Relaxed structures: Mg2LaAs2

In Mg2LaAs2, one La atom in 9 was replaced by K, Sr or Ce. All runs used one cell of 45 atoms, in which the atoms and the lattice relaxed.

Mg2LaAs2 (P-3m1), relaxed in GAM (VASP):
{"group": "P-3m1", "cell": {"a": 4.461, "c": 7.358}, "sites": [["As", "2d", "1/3", "2/3", 0.2621], ["La", "1a", 0, 0, 0], ["Mg", "2d", "1/3", "2/3", 0.6366]]}

K substituting for La in Mg2LaAs2 (P-3m1), 1 in 9, relaxed in r2SCAN (our DFT code):
{"group": "R-3m", "cell": {"a": 13.15, "c": 21.896}, "sites": [["As", "18h", 0.106, 0.553, 0.7548], ["As", "18h", 0.1095, 0.5548, 0.4202], ["As", "18h", 0.1104, 0.2209, 0.4193], ["K", "3a", 0, 0, 0], ["La", "6c", 0, 0, 0.3321], ["La", "18f", 0, 0.3359, 0], ["Mg", "18h", 0.1098, 0.2197, 0.8778], ["Mg", "18h", 0.1099, 0.555, 0.8779], ["Mg", "18h", 0.1103, 0.2206, 0.5437]]}

K substituting for La in Mg2LaAs2 (P-3m1), 1 in 9, relaxed in PBEsol (our DFT code):
{"group": "R-3m", "cell": {"a": 13.1, "c": 21.568}, "sites": [["As", "18h", 0.1058, 0.5529, 0.7532], ["As", "18h", 0.1098, 0.5549, 0.4187], ["As", "18h", 0.1106, 0.2211, 0.4176], ["K", "3a", 0, 0, 0], ["La", "6c", 0, 0, 0.3321], ["La", "18f", 0, 0.3353, 0], ["Mg", "18h", 0.1099, 0.2198, 0.8784], ["Mg", "18h", 0.11, 0.555, 0.8782], ["Mg", "18h", 0.1101, 0.2202, 0.5441]]}

Sr substituting for La in Mg2LaAs2 (P-3m1), 1 in 9, relaxed in r2SCAN (our DFT code):
{"group": "R-3m", "cell": {"a": 13.14, "c": 21.859}, "sites": [["As", "18h", 0.1096, 0.5548, 0.7536], ["As", "18h", 0.11, 0.555, 0.4202], ["As", "18h", 0.1108, 0.2217, 0.4203], ["La", "6c", 0, 0, 0.3329], ["La", "18f", 0, 0.3375, 0], ["Mg", "18h", 0.1108, 0.2216, 0.5443], ["Mg", "18h", 0.1108, 0.2217, 0.8776], ["Mg", "18h", 0.1111, 0.2222, 0.2114], ["Sr", "3a", 0, 0, 0]]}

Sr substituting for La in Mg2LaAs2 (P-3m1), 1 in 9, relaxed in PBEsol (our DFT code):
{"group": "R-3m", "cell": {"a": 13.085, "c": 21.532}, "sites": [["As", "18h", 0.1093, 0.5546, 0.7521], ["As", "18h", 0.1103, 0.5551, 0.4186], ["As", "18h", 0.1109, 0.2219, 0.4186], ["La", "6c", 0, 0, 0.3329], ["La", "18f", 0, 0.3363, 0], ["Mg", "18h", 0.1107, 0.2213, 0.5447], ["Mg", "18h", 0.1109, 0.2218, 0.878], ["Mg", "18h", 0.1111, 0.2222, 0.2116], ["Sr", "3a", 0, 0, 0]]}

Sr substituting for La in Mg2LaAs2 (P-3m1), 1 in 9, relaxed in GAM (VASP):
{"group": "R-3m", "cell": {"a": 13.393, "c": 22.138}, "sites": [["As", "18h", 0.1075, 0.5538, 0.4203], ["As", "18h", 0.1103, 0.2206, 0.4215], ["As", "18h", 0.1104, 0.5552, 0.7533], ["La", "6c", 0, 0, 0.3324], ["La", "18f", 0, 0.341, 0], ["Mg", "18h", 0.11, 0.2201, 0.8768], ["Mg", "18h", 0.1106, 0.5553, 0.2119], ["Mg", "18h", 0.1111, 0.2221, 0.2133], ["Sr", "3a", 0, 0, 0]]}
